Relaxed structures: amorphous B50N40C10 at 2.961 g/cm³

A learned potential made each cell by melting and quenching, and DFT then relaxed it at 0 K.

A cell of the glass, at a fixed density (50 B, 10 C and 40 N atoms), relaxed in r2SCAN+rVV10:
100
Lattice="8.8138 0 0 0 8.8138 0 0 0 8.8138" pbc="T T T"
B 2.748 8.058 0.023
N 4.218 8.632 0.101
N 1.84 0.387 0.295
B 7.998 4.581 0.331
B 0.354 8.713 0.272
B 6.769 0.626 0.411
N 6.773 5.455 0.446
B 1.563 3.881 0.523
N 8.28 1.057 0.691
N 0.546 4.939 0.701
B 3.771 2.88 0.793
B 1.009 6.285 0.917
N 2.383 6.846 0.93
N 5.407 3.264 1.022
B 7.132 6.919 1.002
N 2.855 3.978 1.106
N 8.731 7.308 1.146
B 2.017 1.27 1.442
B 5.977 4.614 1.443
B 4.346 0.398 1.519
N 5.892 0.821 1.701
N 3.449 1.655 1.732
B 6.095 2.306 1.992
B 3.378 6.924 1.969
B 0.516 1.327 2.19
N 6.332 7.148 2.305
N 4.104 5.76 2.393
B 3.095 4.513 2.481
N 3.832 8.205 2.501
B 0.171 7.584 2.622
B 5.481 5.972 2.716
B 6.306 8.567 2.731
N 0.652 0.013 2.918
B 3.703 2.142 3.118
C 6.681 2.89 3.249
B 6.393 4.547 3.214
N 1.729 4.878 3.193
C 0.786 2.399 3.347
N 3.68 3.487 3.381
B 0.686 3.954 3.413
B 8.069 5.258 3.589
B 3.59 8.727 3.8
N 6.692 0.362 3.931
B 1.486 6.074 3.937
C 8.81 6.564 3.866
N 4.135 1.214 4.09
B 7.691 3.788 4.078
B 6.343 1.739 4.24
B 1.185 0.227 4.297
N 1.382 1.788 4.371
N 2.556 6.729 4.583
B 3.972 3.874 4.723
B 5.272 4.844 4.673
B 3.852 6.177 4.836
C 2.542 8.215 4.791
B 7.39 8.513 5.024
C 8.274 7.283 5.089
N 0.084 8.706 5.291
C 5.014 7.003 5.396
B 4.401 1.659 5.494
C 5.905 5.948 5.482
N 5.919 2.077 5.631
B 1.971 2.411 5.707
C 7.402 4.101 5.737
N 3.498 2.908 5.794
B 5.941 3.557 5.901
N 1.078 3.579 6.1
B 5.285 8.295 6.101
B 8.527 3.187 6.287
C 7.031 5.518 6.273
B 2.814 8.73 6.303
C 8.077 6.521 6.418
N 6.704 8.678 6.387
N 4.251 0.479 6.501
B 0.396 0.624 6.608
N 1.85 1.142 6.685
B 1.512 4.831 6.655
B 6.755 1.341 6.755
N 8.239 1.812 6.866
N 0.626 6.03 6.85
B 3.789 3.557 7.183
N 2.905 4.902 7.173
B 1.166 7.231 7.275
N 5.377 3.89 7.357
N 2.595 7.496 7.389
B 7.554 7.783 7.358
B 3.446 6.182 7.507
N 0.165 8.313 7.65
B 5.908 5.32 7.721
B 4.519 1.069 7.926
N 4.829 6.363 7.987
N 6.028 1.498 8.111
B 2.11 1.697 8.107
N 3.569 2.29 8.197
B 6.124 2.998 8.447
B 8.571 2.266 8.512
N 1.167 2.703 8.634
B 5.224 7.585 8.557
N 7.593 3.341 8.676
N 6.673 7.918 8.716

A cell of the glass, at a fixed density (50 B, 10 C and 40 N atoms), relaxed in r2SCAN+rVV10:
100
Lattice="8.8138 0 0 0 8.8138 0 0 0 8.8138" pbc="T T T"
N 5.483 2.566 0.048
B 0.052 0.301 0.077
N 7.31 0.769 0.152
B 1.134 4.901 0.171
N 8.446 5.307 0.326
N 2.517 7.763 0.678
B 3.892 7.272 0.82
N 4.897 8.265 1.167
B 3.447 4.745 1.305
B 2.142 0.101 1.393
B 6.172 7.551 1.429
N 0.711 0.444 1.501
B 5.289 2.908 1.584
N 1.872 5.129 1.59
B 4.515 0.628 1.715
B 6.961 1.014 1.745
B 8.081 5.454 1.808
C 4.184 6.034 1.846
N 3.14 0.971 1.874
C 5.644 6.185 1.95
B 0.453 1.81 2.007
B 2.785 2.32 1.994
N 3.851 3.389 1.978
C 6.53 5.217 2.046
N 7.929 2.112 2.092
N 6.322 3.876 2.138
N 5.577 1.514 2.211
N 1.477 2.707 2.302
N 7.115 8.398 2.289
B 1.524 6.425 2.356
N 0.088 6.721 2.515
B 8.612 8.302 2.527
B 7.463 3.283 2.846
B 1.37 4.116 2.777
N 8.594 4.463 3.03
B 3.586 6.566 3.185
N 2.304 7.171 3.322
B 3.656 3.456 3.465
B 8.251 5.872 3.61
B 5.541 1.722 3.721
N 2.533 4.229 3.873
B 7.049 8.195 3.861
C 8.466 0.231 3.971
N 4.264 2.322 4.135
N 6.732 2.481 4.213
B 7.862 1.599 4.415
N 5.782 0.126 4.544
N 4.444 6.732 4.518
C 7.205 6.707 4.498
B 5.823 5.93 4.588
B 1.991 8.021 4.636
B 4.513 8.233 4.611
N 3.309 0.127 4.923
B 3.3 1.637 4.888
N 0.785 0.14 4.976
N 5.642 4.621 5.04
B 1.064 1.64 5.232
B 2.158 4.018 5.319
B 6.419 3.382 5.509
B 3.366 6.241 5.5
N 8.505 2.006 5.647
C 2.224 2.399 5.574
N 1.054 4.931 5.668
B 4.588 4.168 5.877
N 2.227 7.122 5.859
B 7.719 7.126 5.916
B 6.118 0.185 6.009
N 3.413 4.96 6.143
B 8.608 4.731 6.16
B 7.85 3.301 6.338
B 8.705 0.661 6.413
B 1.205 6.115 6.533
B 2.937 8.428 6.483
N 7.457 8.548 6.5
N 5.071 3.046 6.628
N 8.39 6.203 6.781
B 2.215 1.087 7.197
C 4.228 8.016 7.244
C 5.259 0.271 7.304
B 4.646 1.827 7.616
N 0.715 1.142 7.689
B 3.299 5.507 7.667
C 4.348 6.739 7.844
N 3.197 1.893 7.946
C 7.819 3.05 7.969
N 1.825 5.911 7.95
B 0.425 2.606 8.053
B 5.158 3.828 8.074
B 6.608 8.6 8.052
N 6.146 4.912 8.171
B 5.749 6.254 8.226
B 2.77 3.191 8.304
B 8.142 6.664 8.327
N 1.408 3.514 8.462
N 3.717 4.329 8.549
B 7.454 4.428 8.45
N 0.293 7.711 8.54
B 6.871 2.125 8.579
B 1.581 7.203 8.621
N 6.751 7.224 8.628

A cell of the glass, at a fixed density (50 B, 10 C and 40 N atoms), relaxed in r2SCAN+rVV10:
100
Lattice="8.8138 0 0 0 8.8138 0 0 0 8.8138" pbc="T T T"
N 1.936 4.57 0.084
B 2.428 6.028 0.202
B 3.704 2.246 0.424
C 8.388 6.585 0.414
N 6.831 0.416 0.55
B 8.608 5.098 0.55
B 6.678 6.446 0.582
N 2.259 2.163 0.724
N 6.262 5.04 0.728
C 4.938 2.96 0.934
N 8.29 2.355 1.088
B 2.125 3.606 1.114
B 5.073 4.536 1.234
C 0.559 7.444 1.169
C 0.562 8.796 1.31
B 8.093 0.883 1.435
N 5.474 7.35 1.361
C 1.937 6.915 1.534
B 5.876 8.735 1.541
B 1.82 1.055 1.717
N 8.765 4.642 1.874
B 8.251 3.346 2.127
B 2.301 8.369 2.15
N 4.493 5.288 2.339
B 5.138 2.251 2.373
N 2.471 3.873 2.449
B 4.855 6.703 2.461
C 5.424 0.743 2.73
B 3.028 5.128 2.924
N 1.811 6.198 2.879
N 8.001 0.653 3.036
B 0.517 5.37 2.961
N 1.504 1.692 3.081
B 2.112 2.966 3.439
N 4.842 3.007 3.518
N 7.983 3.002 3.466
N 7.09 7.158 3.469
N 4.291 7.378 3.562
B 8.095 8.057 3.595
B 4.381 0.027 3.679
B 6.686 0.907 3.686
B 0.01 1.779 3.724
B 4.982 4.494 3.653
B 2.32 0.571 3.757
B 1.751 7.413 3.995
N 0.003 5.229 4.253
B 7.765 4.137 4.392
N 6.232 4.932 4.399
N 3.712 5.09 4.362
B 3.687 6.536 4.535
B 6.433 6.484 4.475
N 0.382 7.725 4.626
C 3.678 0.902 4.705
B 4.477 2.289 4.726
N 2.153 3.303 4.816
N 6.703 1.043 5.134
N 0.251 1.573 5.237
B 0.024 6.287 5.195
B 1.003 0.227 5.26
B 2.955 4.32 5.304
N 2.564 6.992 5.26
C 2.383 0.821 5.416
B 1.636 2.252 5.717
N 6 7.308 5.658
N 7.587 3.583 5.832
B 5.998 4.125 5.768
B 7.782 2.012 5.937
N 4.94 3 5.889
B 6.156 8.79 5.885
N 8.596 5.882 6.547
B 2.297 6.357 6.499
N 2.877 4.934 6.645
B 8.196 4.529 6.818
B 5.989 6.486 6.826
C 5.694 5.02 6.979
N 1.589 2.846 7.123
B 4.82 2.644 7.241
N 5.815 0.457 7.275
B 4.221 5.235 7.44
N 8.18 8.185 7.388
N 7.978 1.732 7.514
B 0.084 0.522 7.587
B 2.036 4.092 7.551
B 4.417 0.483 7.725
B 0.034 6.89 7.705
N 3.745 1.778 7.814
N 1.722 6.879 7.753
N 1.497 0.526 7.851
B 2.106 1.815 8.012
B 2.316 8.203 7.987
N 6.086 7.084 8.119
B 6.838 8.331 8.062
B 6.573 1.489 8.18
N 8.132 4.184 8.233
B 6.445 4.293 8.296
N 3.749 8.23 8.275
C 5.804 2.847 8.434
B 8.23 2.768 8.55
N 3.902 5.895 8.639
B 4.692 7.144 8.771

A cell of the glass, at a fixed density (50 B, 10 C and 40 N atoms), relaxed in r2SCAN+rVV10:
100
Lattice="8.8138 0 0 0 8.8138 0 0 0 8.8138" pbc="T T T"
B 4.127 1.82 0.093
C 0.132 2.88 0.246
C 2.575 1.504 0.294
B 5.985 3.378 0.267
C 8.589 1.438 0.43
B 0.185 6.684 0.406
N 1.59 6.952 0.437
N 5.972 6.998 0.438
N 4.531 3.278 0.505
B 1.719 2.803 0.569
N 5.226 0.742 0.713
B 4.605 6.408 0.873
N 2.46 4.03 1.104
B 8.234 3.985 1.133
N 6.771 4.1 1.217
N 8.299 7.272 1.581
C 8.048 1.018 1.706
B 6.778 7.24 1.702
B 2.261 7.36 1.705
N 3.811 7.51 1.658
B 4.777 8.565 1.741
B 3.838 3.843 1.775
N 0.176 4.949 1.823
B 2.268 1.192 1.889
B 6.38 0.955 2.017
N 4.636 5.21 1.995
B 1.625 4.773 2.13
B 6.098 5.019 2.129
B 8.804 8.493 2.205
N 1.593 8.624 2.232
N 6.034 8.322 2.497
B 8.36 6.034 2.639
N 2.337 6.067 2.679
N 8.536 1.932 2.783
N 6.815 6.072 2.805
B 3.873 6.315 2.769
B 1.211 2.243 3.01
B 3.442 1.559 3.059
C 6.09 2.043 3.237
N 3.726 3.071 3.226
B 7.481 2.634 3.472
N 1.398 3.721 3.475
B 5.119 3.186 3.675
B 1.389 8.597 3.746
B 6.078 7.206 3.784
N 8.689 8.408 3.769
B 0.219 4.488 4.093
N 0.302 6.008 4.109
B 1.907 6.219 4.11
C 4.593 6.825 4.092
N 4.078 0.683 4.161
B 8.63 1.035 4.18
N 7.793 3.809 4.192
N 1.389 1.202 4.273
B 2.641 3.732 4.292
B 5.463 1.228 4.436
B 3.709 8.03 4.371
N 5.398 4.25 4.547
N 2.236 7.666 4.605
N 2.842 5.106 4.918
B 8.334 7.39 4.89
B 6.767 4.357 5.025
B 4.451 5.426 4.987
N 6.849 7.519 5.001
B 2.069 1.365 5.485
B 7.822 1.617 5.526
N 2.391 2.741 5.656
C 6.293 1.197 5.782
B 6.558 8.456 6.027
B 1.745 7.782 6.115
B 0.95 3.243 6.2
N 0.249 7.845 6.188
C 7.184 4.971 6.315
N 8.607 2.399 6.449
B 2.345 5.138 6.389
C 4.931 5.871 6.381
N 0.933 4.601 6.494
N 2.309 0.384 6.632
B 3.368 2.934 6.742
N 2.458 6.623 6.874
B 5.757 1.978 6.987
B 8.494 5.194 7.032
C 6.163 5.678 6.952
B 3.752 0.451 7.064
B 4.024 6.746 7.22
N 4.269 1.84 7.265
N 3.209 4.166 7.267
B 8.408 8.426 7.346
N 4.444 8.169 7.538
N 6.94 8.182 7.475
B 8.004 2.864 7.703
N 6.546 2.702 7.935
B 6.829 6.544 8.038
B 1.712 0.777 8.062
N 8.256 6.07 8.194
N 0.306 0.52 8.283
B 2.45 6.505 8.313
B 5.682 8.361 8.432
B 3.564 4.426 8.612
N 3.786 5.931 8.606
